Relaxed structures from a DFT study of these cases:
- bis(tert-butylimido)bis(dimethylamido)molybdenum adsorbed on hydroxylated monoclinic ZrO2(-111), with 4.5 bridging OH per nm²
- the reaction O-H* + Mo(NtBu)2(NMe2)2 → O-Mo(NtBu)(NHtBu)(NMe2)2* (Mo(NtBu)2(NMe2)2 = bis(tert-butylimido)bis(dimethylamido)molybdenum) on hydroxylated monoclinic ZrO2(-111), with 4.5 bridging OH per nm²
- the reaction O-H* + Mo(NtBu)2(NMe2)2 → O-Mo(NtBu)2(NMe2)* + HNMe2 (Mo(NtBu)2(NMe2)2 = bis(tert-butylimido)bis(dimethylamido)molybdenum) on hydroxylated monoclinic ZrO2(-111), with 4.5 bridging OH per nm²

They can include metastable forms and reference structures, such as a clean host or a free molecule. Learned potentials proposed many of the starting structures, and made any amorphous part.

A slab (C12H42MoN4O78Zr36), relaxed in r2SCAN+rVV10 with the first 45 atoms held:
173
Lattice="11.9703 0 0 -4.9808 11.1149 0 0 0 32.5" pbc="T T F"
H 0.136 2.003 6.001
H 6.455 5.707 6.001
H 0.808 9.414 6
H 7.439 2.71 6.131
H 1.79 6.416 6.131
H -3.862 10.115 6.135
O -0.314 2.757 6.399
O 6.005 6.461 6.4
O 0.357 10.167 6.4
O 7.946 3.331 6.665
O 2.297 7.037 6.664
O -3.355 10.739 6.665
O 10.665 0.424 7.316
O 5.014 4.129 7.315
O -0.636 7.834 7.316
O 4.15 0.677 7.63
O 8.146 0.699 7.563
Zr 9.684 2.355 7.648
O -1.501 4.382 7.631
O 2.496 4.404 7.561
Zr 4.033 6.059 7.648
O -3.154 8.109 7.562
O 4.819 8.087 7.63
Zr -1.617 9.764 7.648
Zr 3.741 2.632 8.046
Zr -1.91 6.337 8.046
Zr 4.411 10.042 8.046
Zr 6.226 0.108 8.101
Zr 0.575 3.813 8.1
Zr 6.894 7.518 8.101
O 1.75 2.014 8.175
O 8.07 5.719 8.178
O 2.42 9.424 8.178
Zr 0.501 0.4 8.405
Zr 6.821 4.106 8.405
Zr 1.17 7.811 8.405
O 5.89 2.14 8.743
O 0.24 5.845 8.743
O 6.559 9.55 8.743
O -0.659 2.231 9.026
O 5.661 5.936 9.027
O 0.01 9.641 9.027
O 8.57 3.07 9.241
O 2.919 6.775 9.241
O -2.731 10.48 9.24
O 3.801 3.006 9.981
O -1.865 6.702 9.986
O 4.462 10.43 10.002
O 6.694 0.183 10.317
O 1.024 3.898 10.301
O 7.348 7.594 10.336
O 0.241 0.317 10.544
O 6.572 4.015 10.544
O 0.919 7.734 10.544
Zr 5.58 2.017 10.841
Zr -0.095 5.731 10.835
Zr 6.2 9.464 10.896
O 4.249 0.47 11.027
O 4.914 7.875 11.039
O -1.408 4.17 11.074
Zr -0.266 2.336 11.159
Zr 6.044 6.032 11.155
Zr 0.393 9.757 11.155
Zr -2.685 10.967 11.25
Zr 8.617 3.519 11.289
Zr 2.967 7.255 11.253
O 9.751 1.731 11.426
O 4.088 5.437 11.385
O -1.569 9.141 11.399
Zr 8.464 0.156 11.63
Zr 2.78 3.868 11.561
Zr -2.884 7.579 11.58
O 1.795 1.878 11.855
O 8.111 5.529 11.927
O 2.461 9.294 11.909
O 7.299 1.971 12.112
O 1.637 5.69 12.093
O -4.004 9.418 12.117
O 4.583 2.941 12.417
O -1.088 6.647 12.41
O 5.226 10.332 12.505
O -0.217 2.783 13.178
O 6.091 6.478 13.179
O 0.439 10.216 13.173
O 3.288 7.297 13.374
O -2.349 11.063 13.393
O 8.931 3.561 13.559
O 2.46 3.749 13.649
O -3.233 7.458 13.666
O 8.179 0.094 13.781
Zr 1.514 1.785 14.011
Zr 7.822 5.468 14.045
Zr 2.162 9.181 14.007
Zr 2.144 5.766 14.321
Zr -1.065 6.992 14.338
Zr -3.57 9.485 14.326
O 0.249 0.18 14.388
Zr 4.58 3.233 14.361
O 0.952 7.599 14.4
Zr 7.708 2.003 14.465
O 6.61 3.842 14.576
Zr 5.255 10.68 14.592
O 5.744 1.418 14.666
O 0.179 5.233 14.74
Zr 4.966 7.238 14.737
Zr -0.718 10.967 14.748
Zr -1.225 3.657 14.784
O 4.196 5.195 14.786
O -1.489 8.921 14.798
O 6.473 8.878 14.777
O -2.323 5.497 15.027
O 3.964 9.079 14.978
O 3.309 1.768 15.12
O 9.918 1.651 15.222
O 0.569 2.736 15.646
O 6.666 6.324 15.766
O 0.962 9.998 15.77
O -2.647 10.54 16.042
O 3.042 6.784 16.052
H 0.622 9.203 16.197
H 6.394 5.543 16.261
H 1.86 0.188 16.394
H 2.579 7.542 16.425
O 7.865 1.702 16.537
H 0.397 2.188 16.453
H 7.938 3.93 16.817
H 2.789 10.524 17.04
N 4.915 10.618 17.036
H 7.068 1.571 17.059
N 10.04 3.721 17.078
H 8.8 5.436 17.178
H 5.826 8.729 17.303
H 3.612 8.986 17.313
H 6.948 10.093 17.317
C 8.752 4.366 17.39
H -0.975 5.566 17.44
Mo 10.027 1.586 17.512
H 2.474 1.924 17.543
C 3.644 10.06 17.518
H 0.074 4.148 17.611
C 5.957 9.771 17.625
C -0.929 4.524 17.79
N -0.203 1.539 17.928
H 1.808 3.41 18.215
C 2.055 2.374 18.446
H 8.516 4.233 18.452
H -3.286 10.75 18.458
H 3.568 10.189 18.604
H 5.901 9.785 18.721
H -1.128 4.537 18.87
C 0.835 1.592 18.962
N 9.233 1.615 19.055
H 6.742 0.639 19.242
H 2.829 2.375 19.217
H 6.669 2.415 19.194
C 1.307 0.174 19.322
C 6.93 1.552 19.81
H -4.483 10.711 19.766
H 2.111 0.259 20.056
H 0.018 3.282 20.064
C 8.405 1.629 20.231
C 0.304 2.245 20.238
H 8.364 3.797 20.436
H -0.568 1.702 20.6
H 3.599 10.603 20.6
H 6.283 1.551 20.691
H 1.075 2.224 21.011
C 8.649 2.923 21.021
C 8.759 0.428 21.121
H 9.699 3.018 21.296
H 9.808 0.463 21.417
H 8.05 2.91 21.934
H 8.145 0.446 22.023

A slab (C12H42MoN4O78Zr36), relaxed in r2SCAN+rVV10 with the first 45 atoms held:
173
Lattice="11.9703 0 0 -4.9808 11.1149 0 0 0 32.5" pbc="T T F"
H 0.136 2.003 6.001
H 6.455 5.707 6.001
H 0.808 9.414 6
H 7.439 2.71 6.131
H 1.79 6.416 6.131
H -3.862 10.115 6.135
O -0.314 2.757 6.399
O 6.005 6.461 6.4
O 0.357 10.167 6.4
O 7.946 3.331 6.665
O 2.297 7.037 6.664
O -3.355 10.739 6.665
O 10.665 0.424 7.316
O 5.014 4.129 7.315
O -0.636 7.834 7.316
O 4.15 0.677 7.63
O 8.146 0.699 7.563
Zr 9.684 2.355 7.648
O -1.501 4.382 7.631
O 2.496 4.404 7.561
Zr 4.033 6.059 7.648
O -3.154 8.109 7.562
O 4.819 8.087 7.63
Zr -1.617 9.764 7.648
Zr 3.741 2.632 8.046
Zr -1.91 6.337 8.046
Zr 4.411 10.042 8.046
Zr 6.226 0.108 8.101
Zr 0.575 3.813 8.1
Zr 6.894 7.518 8.101
O 1.75 2.014 8.175
O 8.07 5.719 8.178
O 2.42 9.424 8.178
Zr 0.501 0.4 8.405
Zr 6.821 4.106 8.405
Zr 1.17 7.811 8.405
O 5.89 2.14 8.743
O 0.24 5.845 8.743
O 6.559 9.55 8.743
O -0.659 2.231 9.026
O 5.661 5.936 9.027
O 0.01 9.641 9.027
O 8.57 3.07 9.241
O 2.919 6.775 9.241
O -2.731 10.48 9.24
O 3.803 3.006 9.981
O -1.865 6.706 9.985
O 4.464 10.431 10.004
O 6.697 0.187 10.32
O 1.023 3.898 10.299
O 7.349 7.594 10.338
O 0.241 0.319 10.543
O 6.573 4.014 10.545
O 0.917 7.734 10.545
Zr 5.579 2.019 10.844
Zr -0.096 5.732 10.834
Zr 6.2 9.463 10.893
O 4.25 0.471 11.018
O 4.916 7.874 11.037
O -1.411 4.169 11.065
Zr -0.266 2.338 11.16
Zr 6.043 6.032 11.157
Zr 0.394 9.757 11.157
Zr -2.682 10.972 11.246
Zr 8.619 3.52 11.287
Zr 2.967 7.256 11.254
O 9.751 1.73 11.43
O 4.089 5.434 11.382
O -1.568 9.141 11.402
Zr 8.465 0.153 11.631
Zr 2.78 3.868 11.558
Zr -2.883 7.578 11.578
O 1.793 1.883 11.852
O 8.11 5.529 11.929
O 2.466 9.295 11.905
O 7.301 1.973 12.122
O 1.637 5.687 12.085
O -4.002 9.424 12.112
O 4.578 2.936 12.423
O -1.105 6.629 12.41
O 5.229 10.325 12.51
O -0.214 2.798 13.179
O 6.078 6.469 13.188
O 0.437 10.222 13.169
O 3.303 7.292 13.367
O -2.339 11.079 13.385
O 8.95 3.56 13.563
O 2.463 3.755 13.651
O -3.236 7.469 13.668
O 8.183 0.097 13.783
Zr 1.521 1.794 14.007
Zr 7.819 5.463 14.046
Zr 2.164 9.169 14.005
Zr 2.128 5.771 14.311
Zr -1.069 7.008 14.336
O 0.935 7.603 14.295
Zr -3.561 9.505 14.301
O 0.249 0.192 14.364
Zr 7.712 2.011 14.447
Zr 4.579 3.245 14.368
O 6.609 3.845 14.52
Zr 5.262 10.676 14.593
O 5.745 1.44 14.689
Zr 4.952 7.214 14.749
Zr -1.222 3.666 14.789
O 0.17 5.248 14.755
O 4.186 5.21 14.803
O -1.487 8.941 14.777
O 6.496 8.892 14.821
Zr -0.71 10.956 14.754
O -2.331 5.51 15.036
O 3.977 9.073 14.981
O 3.313 1.765 15.12
O 9.912 1.639 15.237
O 0.569 2.741 15.645
O 1.057 10.041 15.735
O 6.705 6.342 15.761
O 2.955 6.804 16.034
O -2.655 10.544 16.035
H 1.582 10.781 16.072
H 7.192 7.069 16.164
H 1.862 0.2 16.383
H 2.447 7.541 16.395
O 7.837 1.628 16.536
H 0.406 2.201 16.457
H 7.927 3.966 16.691
H 7.07 1.763 17.1
N 10.022 3.707 17.068
N 4.967 10.601 17.071
H 8.781 5.41 17.215
C 8.715 4.329 17.345
H 5.907 8.733 17.331
H 3.627 8.978 17.279
H 7.023 10.107 17.252
H 2.868 10.577 17.352
Mo 10.043 1.578 17.517
H 2.48 1.98 17.541
H -1.024 5.563 17.455
C 6.052 9.784 17.619
C 3.747 10.007 17.626
H 0.035 4.158 17.654
C -0.976 4.522 17.807
N -0.191 1.558 17.94
H 1.791 3.462 18.197
C 2.056 2.433 18.439
H 8.408 4.124 18.377
H -3.248 10.801 18.464
H 6.053 9.819 18.715
H 3.811 9.989 18.721
H -1.202 4.531 18.881
C 0.852 1.634 18.967
N 9.24 1.624 19.056
H 6.723 0.73 19.239
H 2.831 2.456 19.209
H 6.688 2.51 19.202
C 1.353 0.226 19.331
C 6.933 1.637 19.81
H -4.419 10.756 19.798
H 2.17 0.332 20.048
H 0.008 3.311 20.068
C 8.41 1.675 20.23
C 0.315 2.282 20.244
H 8.477 3.846 20.401
H -0.543 1.722 20.612
H 3.489 10.651 20.635
H 6.287 1.645 20.692
H 1.091 2.278 21.013
C 8.693 2.968 21.009
C 8.723 0.472 21.132
H 9.736 3.013 21.321
H 9.782 0.45 21.392
H 8.061 3.002 21.899
H 8.141 0.542 22.053

A slab (C12H42MoN4O78Zr36), relaxed in r2SCAN+rVV10 with the first 45 atoms held:
173
Lattice="11.9703 0 0 -4.9808 11.1149 0 0 0 32.5" pbc="T T F"
H 0.136 2.003 6.001
H 6.455 5.707 6.001
H 0.808 9.414 6
H 7.439 2.71 6.131
H 1.79 6.416 6.131
H -3.862 10.115 6.135
O -0.314 2.757 6.399
O 6.005 6.461 6.4
O 0.357 10.167 6.4
O 7.946 3.331 6.665
O 2.297 7.037 6.664
O -3.355 10.739 6.665
O 10.665 0.424 7.316
O 5.014 4.129 7.315
O -0.636 7.834 7.316
O 4.15 0.677 7.63
O 8.146 0.699 7.563
Zr 9.684 2.355 7.648
O -1.501 4.382 7.631
O 2.496 4.404 7.561
Zr 4.033 6.059 7.648
O -3.154 8.109 7.562
O 4.819 8.087 7.63
Zr -1.617 9.764 7.648
Zr 3.741 2.632 8.046
Zr -1.91 6.337 8.046
Zr 4.411 10.042 8.046
Zr 6.226 0.108 8.101
Zr 0.575 3.813 8.1
Zr 6.894 7.518 8.101
O 1.75 2.014 8.175
O 8.07 5.719 8.178
O 2.42 9.424 8.178
Zr 0.501 0.4 8.405
Zr 6.821 4.106 8.405
Zr 1.17 7.811 8.405
O 5.89 2.14 8.743
O 0.24 5.845 8.743
O 6.559 9.55 8.743
O -0.659 2.231 9.026
O 5.661 5.936 9.027
O 0.01 9.641 9.027
O 8.57 3.07 9.241
O 2.919 6.775 9.241
O -2.731 10.48 9.24
O 3.81 3.011 9.986
O -1.86 6.725 9.976
O 4.456 10.402 10.011
O 6.699 0.182 10.344
O 1.03 3.887 10.297
O 7.339 7.624 10.318
O 0.24 0.308 10.545
O 6.563 4.01 10.547
O 0.922 7.736 10.541
Zr -0.095 5.737 10.836
Zr 5.571 2.024 10.856
Zr 6.207 9.453 10.881
O 4.253 0.47 11.029
O -1.399 4.173 11.035
Zr 6.051 6.041 11.149
O 4.907 7.868 11.058
Zr -0.279 2.326 11.152
Zr 8.623 3.547 11.247
Zr 0.396 9.748 11.169
Zr 2.965 7.241 11.284
Zr -2.681 10.969 11.256
O 9.731 1.715 11.394
O 4.102 5.429 11.437
O -1.569 9.161 11.389
Zr 8.453 0.132 11.648
Zr 2.777 3.861 11.557
Zr -2.881 7.596 11.567
O 8.12 5.587 11.837
O 1.791 1.877 11.866
O 2.453 9.25 11.943
O 7.31 1.978 12.136
O 1.64 5.689 12.064
O -4.007 9.417 12.142
O -1.089 6.7 12.393
O 4.555 2.893 12.451
O 5.228 10.298 12.516
O -0.244 2.721 13.16
O 6.13 6.53 13.167
O 0.431 10.188 13.202
O 8.984 3.673 13.372
O -2.341 11.077 13.399
O 3.256 7.295 13.504
O 2.468 3.75 13.65
O -3.21 7.463 13.671
O 8.071 0.028 13.772
Zr 1.499 1.78 14.007
Zr 7.876 5.481 13.988
Zr 2.159 9.15 14.073
O 6.566 3.9 14.229
Zr 7.745 2.099 14.312
Zr -1.083 6.968 14.342
O 0.278 0.164 14.4
Zr 4.58 3.311 14.391
O 0.017 5.136 14.424
Zr 2.031 5.684 14.358
Zr -3.518 9.5 14.354
Zr 5.254 10.686 14.542
O 0.945 7.543 14.573
Zr -1.356 3.564 14.719
Zr 5.054 7.225 14.75
O 9.825 1.552 14.767
O -1.485 8.954 14.752
Zr -0.689 10.983 14.772
O 5.826 1.53 14.884
O 4.136 5.304 14.939
O 6.503 8.869 14.968
O 3.321 1.792 15.088
O -2.336 5.493 15.131
O 3.971 9.088 15.126
O 0.461 2.753 15.691
O 6.843 6.239 15.68
O 1.044 10.068 15.792
O 8.623 3.176 16.017
H 1.039 3.471 16.033
O -2.517 10.606 16.056
H 1.505 10.853 16.113
H 7.283 6.883 16.262
H 2.094 0.315 16.39
H 8.173 3.948 16.38
O 1.859 5.131 16.358
H 1.002 5.344 16.741
H 2.538 7.087 16.938
N 5.466 10.778 17.046
H 9.018 1.211 17.112
H -2.311 6.871 17.103
H 3.353 10.682 17.055
H -0.576 1.547 17.183
N 4.635 7.256 17.174
H -1.841 8.591 17.212
H 3.089 8.729 17.278
H 0.495 0.156 17.369
C 9.135 0.182 17.469
H 4.095 5.263 17.517
C 3.257 7.679 17.507
C 11.479 0.547 17.607
H 5.848 5.571 17.562
N 7.497 8.341 17.734
Mo 5.8 8.849 17.702
C 4.873 5.961 17.838
C -2.123 7.708 17.784
H -1.295 7.43 18.443
H 9.037 0.177 18.561
H 3.067 7.507 18.57
C -3.374 7.984 18.624
H 11.387 0.61 18.699
H 8.086 5.881 18.7
H 4.815 6.082 18.927
H -2.816 10.035 18.996
N 5.289 9.046 19.35
C 8.222 6.714 19.394
C -3.098 9.151 19.572
H 7.294 6.853 19.947
H 9.015 6.447 20.097
H -3.986 9.384 20.16
H 2.926 9.884 20.176
H -2.281 8.903 20.253
H 9.918 0.302 20.637
H 3.033 8.181 20.648
C 4.93 9.242 20.734
C 3.401 9.184 20.865
H 6.504 10.711 21.059
C 5.427 10.619 21.196
H 5.263 7.161 21.251
C 5.555 8.15 21.607
H 6.643 8.216 21.602
H 3.11 9.444 21.885
H 5.199 10.751 22.256
H 5.208 8.262 22.637

A slab (C12H42MoN4O78Zr36), relaxed in r2SCAN+rVV10 with the first 45 atoms held:
173
Lattice="11.9703 0 0 -4.9808 11.1149 0 0 0 32.5" pbc="T T F"
H 0.136 2.003 6.001
H 6.455 5.707 6.001
H 0.808 9.414 6
H 7.439 2.71 6.131
H 1.79 6.416 6.131
H -3.862 10.115 6.135
O -0.314 2.757 6.399
O 6.005 6.461 6.4
O 0.357 10.167 6.4
O 7.946 3.331 6.665
O 2.297 7.037 6.664
O -3.355 10.739 6.665
O 10.665 0.424 7.316
O 5.014 4.129 7.315
O -0.636 7.834 7.316
O 4.15 0.677 7.63
O 8.146 0.699 7.563
Zr 9.684 2.355 7.648
O -1.501 4.382 7.631
O 2.496 4.404 7.561
Zr 4.033 6.059 7.648
O -3.154 8.109 7.562
O 4.819 8.087 7.63
Zr -1.617 9.764 7.648
Zr 3.741 2.632 8.046
Zr -1.91 6.337 8.046
Zr 4.411 10.042 8.046
Zr 6.226 0.108 8.101
Zr 0.575 3.813 8.1
Zr 6.894 7.518 8.101
O 1.75 2.014 8.175
O 8.07 5.719 8.178
O 2.42 9.424 8.178
Zr 0.501 0.4 8.405
Zr 6.821 4.106 8.405
Zr 1.17 7.811 8.405
O 5.89 2.14 8.743
O 0.24 5.845 8.743
O 6.559 9.55 8.743
O -0.659 2.231 9.026
O 5.661 5.936 9.027
O 0.01 9.641 9.027
O 8.57 3.07 9.241
O 2.919 6.775 9.241
O -2.731 10.48 9.24
O 3.801 2.994 9.985
O -1.864 6.728 9.978
O 4.468 10.403 10.006
O 6.69 0.192 10.34
O 1.024 3.867 10.297
O 7.339 7.617 10.308
O 0.249 0.31 10.546
O 6.565 4.018 10.54
O 0.911 7.729 10.541
Zr -0.103 5.737 10.843
Zr 5.567 2.026 10.851
Zr 6.215 9.449 10.871
O 4.251 0.47 11.075
O -1.393 4.173 11.058
Zr 6.048 6.04 11.145
O 4.912 7.867 11.072
Zr -0.273 2.315 11.166
Zr 8.626 3.553 11.239
Zr 0.405 9.747 11.17
Zr 2.961 7.225 11.267
Zr -2.684 10.959 11.289
O 9.73 1.723 11.383
O 4.1 5.418 11.418
O -1.57 9.165 11.407
Zr 8.451 0.145 11.626
Zr 2.766 3.851 11.556
Zr -2.882 7.603 11.562
O 8.126 5.594 11.844
O 1.795 1.849 11.91
O 2.49 9.242 11.88
O 1.628 5.667 12.042
O 7.311 2.008 12.119
O -4.014 9.409 12.132
O 4.563 2.93 12.43
O -1.101 6.719 12.41
O 5.274 10.332 12.514
O -0.264 2.664 13.186
O 6.145 6.526 13.164
O 0.461 10.135 13.187
O 8.971 3.677 13.375
O 3.214 7.218 13.472
O -2.379 11.054 13.547
O 2.456 3.736 13.641
O 8.089 0.049 13.699
O -3.209 7.482 13.688
Zr 7.888 5.488 13.984
Zr 2.162 9.116 14.008
Zr 1.478 1.759 14.073
Zr 7.761 2.11 14.295
O 6.571 3.935 14.333
Zr 4.559 3.302 14.366
O -0.02 5.131 14.375
Zr 1.967 5.653 14.362
Zr -1.09 7.004 14.366
Zr -3.518 9.446 14.417
O 0.279 0.105 14.545
O 0.919 7.511 14.534
Zr 5.221 10.69 14.509
O 5.816 1.563 14.698
Zr -1.358 3.566 14.745
Zr 4.977 7.191 14.702
O 9.805 1.531 14.781
Zr -0.535 11.052 14.839
O -1.555 9.036 14.926
O 4.114 5.281 14.99
O 6.439 8.793 15.049
O 3.977 9.069 14.954
O 3.302 1.818 15.129
O -2.335 5.522 15.139
O 1.235 10.017 15.62
O 0.411 2.754 15.715
O 6.83 6.274 15.711
O 8.687 3.203 16.005
H 0.934 3.508 16.096
H 6.485 5.473 16.119
O 1.739 5.033 16.329
H 8.315 4.005 16.384
H 8.217 0.593 16.62
H 1.177 10.151 16.569
H 2.569 4.912 16.796
N -3.672 9.401 16.814
O 4.443 0.046 16.891
H -2.938 7.415 16.944
H 0.995 0.376 17.005
N 4.721 7.373 17.036
H 3.137 8.774 16.958
H 10.676 1.854 17.093
H 4.097 0.903 17.154
H -1.716 8.697 17.178
Mo 6.283 8.858 17.225
N 5.376 10.388 17.232
H 2.627 7.105 17.283
H 4.43 5.308 17.412
C -2.748 8.403 17.38
C 3.398 7.862 17.479
C -3.469 10.685 17.526
H -2.401 10.888 17.574
C 8.274 0.442 17.696
C 4.982 6.162 17.824
H 6.038 5.912 17.851
H 2.686 10.689 17.956
C 10.521 1.531 18.115
C 9.722 0.229 18.154
H 7.849 1.322 18.181
H -2.883 8.327 18.46
H -3.857 10.633 18.549
H -0.473 1.392 18.582
H 3.404 8.053 18.56
H 9.979 2.312 18.654
H 4.663 6.309 18.86
N 6.587 8.446 18.899
H 8.433 6.582 19.444
C 4.708 10.832 19.588
H 4.168 9.889 19.658
H 6.882 5.837 19.858
H 5.717 10.689 19.971
H 9.182 0.456 20.214
C 7.606 6.596 20.153
C 6.949 7.984 20.222
H -3.095 9.021 20.327
H 4.935 7.27 20.661
C 7.93 8.98 20.865
H -4.465 9.983 20.892
H 7.993 6.328 21.138
C 5.702 7.894 21.117
H 5.28 8.878 21.309
H -3.838 8.666 21.891
H 5.983 7.448 22.073

A slab (C12H42MoN4O78Zr36), relaxed in r2SCAN+rVV10 with the first 45 atoms held:
173
Lattice="11.9703 0 0 -4.9808 11.1149 0 0 0 32.5" pbc="T T F"
H 0.136 2.003 6.001
H 6.455 5.707 6.001
H 0.808 9.414 6
H 7.439 2.71 6.131
H 1.79 6.416 6.131
H -3.862 10.115 6.135
O -0.314 2.757 6.399
O 6.005 6.461 6.4
O 0.357 10.167 6.4
O 7.946 3.331 6.665
O 2.297 7.037 6.664
O -3.355 10.739 6.665
O 10.665 0.424 7.316
O 5.014 4.129 7.315
O -0.636 7.834 7.316
O 4.15 0.677 7.63
O 8.146 0.699 7.563
Zr 9.684 2.355 7.648
O -1.501 4.382 7.631
O 2.496 4.404 7.561
Zr 4.033 6.059 7.648
O -3.154 8.109 7.562
O 4.819 8.087 7.63
Zr -1.617 9.764 7.648
Zr 3.741 2.632 8.046
Zr -1.91 6.337 8.046
Zr 4.411 10.042 8.046
Zr 6.226 0.108 8.101
Zr 0.575 3.813 8.1
Zr 6.894 7.518 8.101
O 1.75 2.014 8.175
O 8.07 5.719 8.178
O 2.42 9.424 8.178
Zr 0.501 0.4 8.405
Zr 6.821 4.106 8.405
Zr 1.17 7.811 8.405
O 5.89 2.14 8.743
O 0.24 5.845 8.743
O 6.559 9.55 8.743
O -0.659 2.231 9.026
O 5.661 5.936 9.027
O 0.01 9.641 9.027
O 8.57 3.07 9.241
O 2.919 6.775 9.241
O -2.731 10.48 9.24
O 3.785 3.001 9.984
O -1.856 6.726 10.003
O 4.473 10.416 9.981
O 6.673 0.193 10.3
O 1.029 3.889 10.337
O 7.366 7.596 10.32
O 0.253 0.309 10.545
O 6.568 4.029 10.545
O 0.91 7.729 10.543
Zr 5.554 2.027 10.835
Zr 6.249 9.429 10.844
Zr -0.12 5.758 10.893
O -1.404 4.169 11.037
O 4.92 7.881 11.018
O 4.239 0.464 11.065
Zr -0.277 2.327 11.157
Zr 6.045 6.052 11.157
Zr 2.968 7.267 11.246
Zr 0.403 9.748 11.161
Zr 8.618 3.551 11.254
Zr -2.682 10.93 11.287
O 9.74 1.729 11.383
O 4.082 5.436 11.402
O -1.55 9.14 11.43
Zr 8.431 0.163 11.558
Zr 2.767 3.873 11.578
Zr -2.836 7.563 11.632
O 1.79 1.824 11.928
O 8.116 5.591 11.905
O 2.463 9.293 11.852
O 7.288 1.982 12.085
O 1.648 5.718 12.111
O -4 9.382 12.121
O 4.545 2.924 12.41
O 5.248 10.345 12.423
O -1.092 6.62 12.51
O -0.242 2.764 13.187
O 6.087 6.518 13.169
O 0.456 10.209 13.178
O 8.954 3.587 13.366
O 3.312 7.373 13.385
O -2.351 10.971 13.562
O 8.113 0.05 13.651
O 2.415 3.765 13.668
O -3.119 7.507 13.783
Zr 1.499 1.758 14.046
Zr 7.815 5.464 14.005
Zr 2.19 9.203 14.007
Zr 7.779 2.066 14.31
Zr 4.581 3.303 14.336
O 6.585 3.898 14.294
Zr 2.088 5.8 14.301
O 0.918 7.602 14.362
Zr -3.588 9.421 14.448
Zr 5.25 10.654 14.368
O 0.289 0.141 14.519
Zr -1.059 6.972 14.592
Zr -1.368 3.509 14.75
O 6.415 8.85 14.692
O 5.821 1.543 14.756
O 9.836 1.504 14.803
O 0.175 5.188 14.822
O 4.164 5.236 14.778
Zr 4.94 7.251 14.753
Zr -0.552 11.076 14.789
O 3.319 1.806 15.036
O -2.343 5.368 14.981
O 3.983 9.173 15.118
O -1.388 9.05 15.234
O 1.239 10.15 15.643
O 6.705 6.333 15.734
O 0.384 2.637 15.76
O 8.607 3.099 16.034
O 2.991 6.836 16.035
H 7.23 7.07 16.078
H 0.872 3.362 16.168
H 8.099 3.833 16.397
H 2.523 7.602 16.387
O -3.459 9.051 16.539
H 1.076 9.609 16.456
H 1.615 0.272 16.691
N 3.709 0.004 17.068
N -1.361 6.9 17.072
H 7.746 9.186 17.105
H 2.472 1.711 17.224
C 2.403 0.629 17.348
H -0.436 5.023 17.332
H 9.251 5.291 17.27
H 0.691 6.389 17.254
H 8.512 6.898 17.358
H 4.641 1.857 17.455
Mo -1.256 8.991 17.519
H 3.161 9.344 17.535
C -0.283 6.074 17.62
C -2.587 6.315 17.625
H 5.693 0.448 17.658
C 4.683 0.817 17.808
N 0.481 8.966 17.939
H 2.486 10.843 18.165
H 2.095 0.419 18.378
C 2.74 9.815 18.425
H 2.375 7.072 18.478
H -0.282 6.108 18.716
H -2.521 6.288 18.719
H 4.455 0.829 18.881
C 1.528 9.038 18.963
N -2.055 9.036 19.059
H 3.514 9.844 19.195
H 7.347 9.862 19.234
C 2.006 7.627 19.34
H 7.423 8.084 19.284
H 1.207 7.06 19.815
C 7.62 8.999 19.846
H 2.827 7.726 20.054
H 0.728 10.745 20.052
C -2.869 9.076 20.245
C 1.003 9.708 20.234
H 2.102 0.134 20.406
H 0.127 9.175 20.6
H -2.733 6.942 20.656
H 6.986 9 20.736
H 1.775 9.685 21.007
C -2.608 10.383 21.009
C -2.513 7.888 21.15
H -1.558 10.468 21.285
H -1.454 7.904 21.41
H -3.21 10.397 21.92
H -3.096 7.94 22.072
